Relaxed crystal structures

TaOCl2 (C2/m), relaxed in r2SCAN:
{"group": "C2/m", "cell": {"a": 13.662, "b": 3.837, "c": 6.666, "beta": 104.97}, "sites": [["Ta", "4i", 0.0001, 0, 0.2823], ["O", "4i", 0.4996, 0, 0.7295], ["Cl", "4i", 0.1275, 0, 0.0671], ["Cl", "4i", 0.1484, 0, 0.579]]}

Ta2O5 (I-4), relaxed in r2SCAN:
{"group": "I-4", "cell": {"a": 15.838, "c": 3.821}, "sites": [["Ta", "2a", 0, 0, 0], ["Ta", "2c", 0, 0.5, 0.25], ["Ta", "8g", 0.22, 0.1008, -0.0057], ["Ta", "8g", 0.1208, 0.3204, -0.0097], ["O", "2b", 0, 0, 0.5], ["O", "8g", 0.1157, 0.0509, -0.0034], ["O", "8g", 0.1771, 0.214, -0.005], ["O", "8g", 0.013, 0.278, 0], ["O", "8g", 0.2518, 0.1123, 0.4946], ["O", "8g", 0.1498, 0.3393, 0.4928], ["O", "8g", 0.0776, 0.4398, -0.0099]]}

Ta2O5 (I-4), relaxed in HSE06:
{"group": "I-4", "cell": {"a": 15.835, "c": 3.817}, "sites": [["Ta", "2a", 0, 0, 0], ["Ta", "2c", 0, 0.5, 0.25], ["Ta", "8g", 0.22, 0.1002, -0.0048], ["Ta", "8g", 0.1213, 0.3197, -0.0087], ["O", "2b", 0, 0, 0.5], ["O", "8g", 0.1157, 0.0509, -0.0029], ["O", "8g", 0.1769, 0.2133, -0.0042], ["O", "8g", 0.0137, 0.277, 0], ["O", "8g", 0.252, 0.1122, 0.4954], ["O", "8g", 0.1503, 0.339, 0.4938], ["O", "8g", 0.0762, 0.4382, -0.008]]}

TaOCl2 (C2/m), relaxed in HSE06:
{"group": "C2/m", "cell": {"a": 14.877, "b": 3.832, "c": 6.67, "beta": 104.03}, "sites": [["Ta", "4i", 0, 0, 0.2828], ["O", "4i", 0.5, 0, 0.7289], ["Cl", "4i", 0.1159, 0, 0.0627], ["Cl", "4i", 0.1353, 0, 0.5731]]}

TaOCl3 (P42/mnm), relaxed in r2SCAN:
{"group": "P4_2/mnm", "cell": {"a": 11.321, "c": 3.802}, "sites": [["Ta", "4f", 0.1226, 0.1226, 0], ["O", "4g", 0.3913, -0.3913, 0], ["Cl", "4g", 0.1024, -0.1024, 0], ["Cl", "8i", 0.3228, 0.1043, 0]]}

PrTa3O9 (Cmmm), relaxed in r2SCAN:
{"group": "Cmmm", "cell": {"a": 7.811, "b": 23.591, "c": 7.868}, "sites": [["Pr", "8p", 0.25, 0.1625, 0], ["Ta", "8n", 0, 0.0805, 0.2579], ["Ta", "8n", 0, 0.2517, 0.2619], ["Ta", "8n", 0, 0.4204, 0.2583], ["O", "4i", 0, 0.0835, 0], ["O", "4i", 0, 0.2639, 0], ["O", "4i", 0, 0.4015, 0], ["O", "4j", 0, 0.0934, 0.5], ["O", "4j", 0, 0.2399, 0.5], ["O", "4j", 0, 0.4251, 0.5], ["O", "4k", 0, 0, 0.2702], ["O", "8n", 0, 0.1694, 0.2015], ["O", "8n", 0, 0.3327, 0.2609], ["O", "4l", 0, 0.5, 0.2183], ["O", "16r", 0.2504, 0.0898, 0.2356], ["O", "8m", 0.25, 0.25, 0.221]]}

TaO2Cl (Cmcm), relaxed in r2SCAN:
{"group": "Cmcm", "cell": {"a": 3.848, "b": 20.172, "c": 3.839}, "sites": [["Ta", "4c", 0, 0.0672, 0.25], ["O", "4c", 0, 0.9585, 0.25], ["O", "4c", 0, 0.5643, 0.25], ["Cl", "4c", 0, 0.1805, 0.25]]}
